Relaxed crystal structures

HfO2 (I41/amd), relaxed in r2SCAN:
{"group": "I4_1/amd", "origin": 2, "cell": {"a": 3.993, "c": 10.545}, "sites": [["Hf", "4a", 0, 0.75, 0.125], ["O", "8e", 0, 0.25, 0.6729]]}

PtO2 (P42/mnm), relaxed in r2SCAN:
{"group": "P4_2/mnm", "cell": {"a": 4.537, "c": 3.175}, "sites": [["Pt", "2a", 0, 0, 0], ["O", "4f", 0.3091, 0.3091, 0]]}

HfB2O5 (P21/c), relaxed in r2SCAN:
{"group": "P2_1/c", "cell": {"a": 4.385, "b": 6.906, "c": 8.969, "beta": 90.71}, "sites": [["Hf", "4e", 0.9988, 0.1124, 0.3293], ["B", "4e", 0.4727, 0.2707, 0.0764], ["B", "4e", 0.5356, 0.4131, 0.3335], ["O", "4e", 0.2314, 0.4028, 0.032], ["O", "4e", 0.6528, 0.2783, 0.4453], ["O", "4e", 0.6949, 0.3449, 0.1918], ["O", "4e", 0.3295, 0.1047, 0.1503], ["O", "4e", 0.2132, 0.4098, 0.3206]]}

HfO2 (Pbcn), relaxed in r2SCAN:
{"group": "Pbcn", "cell": {"a": 4.904, "b": 5.741, "c": 5.223}, "sites": [["Hf", "4c", 0, 0.1779, 0.25], ["O", "8d", 0.2747, 0.3928, 0.4222]]}
